Relaxed structures: Ba2Au6SiGe

Hydrostatic pressure was applied to Ba2Au6SiGe. The atoms and the lattice relaxed at each pressure.

Ba2Au6SiGe (P4mm), relaxed in PBEsol (VASP):
{"group": "P4mm", "cell": {"a": 6.502, "c": 5.288}, "sites": [["Au", "1a", 0, 0, 0.8164], ["Au", "1b", 0.5, 0.5, 0.1628], ["Au", "4d", 0.2553, 0.2553, 0.5052], ["Ba", "2c", 0, 0.5, 0.0017], ["Ge", "1a", 0, 0, 0.2899], ["Si", "1b", 0.5, 0.5, 0.7065]]}

Ba2Au6SiGe (P4mm), at 2 GPa, relaxed in r2SCAN (VASP):
{"group": "P4mm", "cell": {"a": 6.455, "c": 5.412}, "sites": [["Au", "1a", 0, 0, 0.8235], ["Au", "1b", 0.5, 0.5, 0.1558], ["Au", "4d", 0.2552, 0.2552, 0.505], ["Ba", "2c", 0, 0.5, 0.0017], ["Ge", "1a", 0, 0, 0.289], ["Si", "1b", 0.5, 0.5, 0.7081]]}

Ba2Au6SiGe (P4mm), at 2 GPa, relaxed in PBEsol (VASP):
{"group": "P4mm", "cell": {"a": 6.314, "c": 5.449}, "sites": [["Au", "1a", 0, 0, 0.8183], ["Au", "1b", 0.5, 0.5, 0.1623], ["Au", "4d", 0.2548, 0.2548, 0.5049], ["Ba", "2c", 0, 0.5, 0.0014], ["Ge", "1a", 0, 0, 0.2783], ["Si", "1b", 0.5, 0.5, 0.7187]]}

Ba2Au6SiGe (P4mm), at 4 GPa, relaxed in r2SCAN (VASP):
{"group": "P4mm", "cell": {"a": 6.349, "c": 5.461}, "sites": [["Au", "1a", 0, 0, 0.8231], ["Au", "1b", 0.5, 0.5, 0.157], ["Au", "4d", 0.2548, 0.2548, 0.505], ["Ba", "2c", 0, 0.5, 0.0018], ["Ge", "1a", 0, 0, 0.2822], ["Si", "1b", 0.5, 0.5, 0.7143]]}

Ba2Au6SiGe (P4mm), at 4 GPa, relaxed in PBEsol (VASP):
{"group": "P4mm", "cell": {"a": 6.247, "c": 5.45}, "sites": [["Au", "1a", 0, 0, 0.8186], ["Au", "1b", 0.5, 0.5, 0.1629], ["Au", "4d", 0.2545, 0.2545, 0.5047], ["Ba", "2c", 0, 0.5, 0.0013], ["Ge", "1a", 0, 0, 0.2752], ["Si", "1b", 0.5, 0.5, 0.7217]]}

Ba2Au6SiGe (P4mm), at 6 GPa, relaxed in r2SCAN (VASP):
{"group": "P4mm", "cell": {"a": 6.29, "c": 5.453}, "sites": [["Au", "1a", 0, 0, 0.8228], ["Au", "1b", 0.5, 0.5, 0.1583], ["Au", "4d", 0.2545, 0.2545, 0.5048], ["Ba", "2c", 0, 0.5, 0.0017], ["Ge", "1a", 0, 0, 0.2794], ["Si", "1b", 0.5, 0.5, 0.7171]]}

Ba2Au6SiGe (P4mm), at 6 GPa, relaxed in PBEsol (VASP):
{"group": "P4mm", "cell": {"a": 6.192, "c": 5.444}, "sites": [["Au", "1a", 0, 0, 0.819], ["Au", "1b", 0.5, 0.5, 0.1634], ["Au", "4d", 0.2543, 0.2543, 0.5046], ["Ba", "2c", 0, 0.5, 0.0013], ["Ge", "1a", 0, 0, 0.273], ["Si", "1b", 0.5, 0.5, 0.7239]]}

Ba2Au6SiGe (P4mm), at 8 GPa, relaxed in r2SCAN (VASP):
{"group": "P4mm", "cell": {"a": 6.238, "c": 5.445}, "sites": [["Au", "1a", 0, 0, 0.8226], ["Au", "1b", 0.5, 0.5, 0.1591], ["Au", "4d", 0.2543, 0.2543, 0.5046], ["Ba", "2c", 0, 0.5, 0.0017], ["Ge", "1a", 0, 0, 0.2771], ["Si", "1b", 0.5, 0.5, 0.7193]]}

Ba2Au6SiGe (P4mm), at 8 GPa, relaxed in PBEsol (VASP):
{"group": "P4mm", "cell": {"a": 6.143, "c": 5.437}, "sites": [["Au", "1a", 0, 0, 0.8192], ["Au", "1b", 0.5, 0.5, 0.1638], ["Au", "4d", 0.2541, 0.2541, 0.5044], ["Ba", "2c", 0, 0.5, 0.0012], ["Ge", "1a", 0, 0, 0.271], ["Si", "1b", 0.5, 0.5, 0.7258]]}
